Relaxed surfaces of AlO2Au2 (P-3m1)

Miller indices refer to the conventional cell with roughly a = 2.9 Å, c = 8.4 Å. A slab's termination, or an adsorbate's site, needn't be the most stable one. Unless it was free, the lattice is the bulk crystal's, which may come from another functional.

A (01-11) slab (6 Al, 12 Au and 12 O atoms), relaxed in r2SCAN:
30
Lattice="2.8659 0 0 -1.4329 9.0539 0 0 0 27.2234" pbc="T T F"
O 0 7.951 7.117
Au 0 5.804 7.491
Au 1.433 3.373 7.737
Al 1.433 8.925 7.717
O 1.433 1.148 8.013
O 1.433 8.656 9.518
Al 1.433 0.749 10.023
Au 1.433 6.455 9.966
Au 0 4.065 10.12
O 0 1.88 10.526
O 1.433 0.264 11.856
Au 0 7.133 12.341
Al 0 1.386 12.414
Au 1.433 4.698 12.506
O 1.433 2.517 12.961
O 0 0.884 14.262
Au 1.433 7.758 14.717
Al 1.433 2.016 14.81
Au 0 5.322 14.883
O 0 3.138 15.367
O 1.433 1.522 16.697
Au 0 8.391 17.104
Al 0 2.653 17.2
Au 1.433 6.001 17.258
O 1.433 3.799 17.705
O 0 2.254 19.21
Au 0 0.029 19.486
Al 1.433 3.531 19.506
Au 0 6.652 19.732
O 0 4.505 20.106

A (01-12) slab (6 Al, 12 Au and 12 O atoms), relaxed in r2SCAN with the first 10 atoms held:
30
Lattice="2.8659 0 0 0 10.0226 0 0 0 26.5534" pbc="T T F"
O 0 10.015 11.422
Al 1.433 1.229 11.669
O 0 2.466 11.916
Au 0 8.089 12.52
Au 1.433 5.621 12.975
O 1.433 1.221 13.578
Al 0 2.458 13.826
O 1.433 3.695 14.073
Au 1.433 9.318 14.676
Au 0 6.85 15.131
O 0 7.397 7.261
Al 1.433 8.573 7.595
O 0 9.758 7.607
Au 0 5.45 7.996
Au 1.433 3.158 8.713
O 1.433 8.723 9.436
Al 0 9.981 9.498
O 1.433 1.214 9.704
Au 1.433 6.772 10.359
Au 0 4.412 10.852
O 0 2.443 15.767
Al 1.433 3.662 15.969
O 0 4.889 16.21
Au 0 0.443 16.766
Au 1.433 8.059 17.455
O 1.433 3.743 18.01
Al 0 5.059 18.024
O 1.433 6.104 18.425
Au 1.433 1.808 18.901
Au 0 9.54 19.47

A (01-13) slab (6 Al, 12 Au and 12 O atoms), relaxed in r2SCAN:
30
Lattice="2.8659 0 0 -1.4329 11.4566 0 0 0 24.5627" pbc="T T F"
Au 0 4.989 7.074
O 1.433 8.625 7.553
O 1.433 10.998 7.603
Al 0 9.813 7.746
Au 1.433 2.919 8.161
Au 1.433 6.84 8.671
O 1.433 1.249 9.435
Al 1.433 11.437 9.439
O 0 10.186 9.564
Au 0 4.725 10.02
Au 0 8.332 10.759
O 0 0.381 11.315
Al 1.433 1.625 11.341
O 0 2.892 11.337
Au 1.433 6.255 11.955
Au 1.433 10.041 12.608
O 1.433 1.948 13.225
Al 0 3.214 13.222
O 1.433 4.458 13.247
Au 0 7.964 13.804
Au 1.433 0.114 14.543
O 0 6.109 14.998
O 0 3.591 15.127
Al 1.433 4.858 15.123
Au 1.433 9.456 15.892
Au 0 1.92 16.402
Al 0 6.483 16.816
O 1.433 5.298 16.96
O 1.433 7.671 17.01
Au 0 11.307 17.489
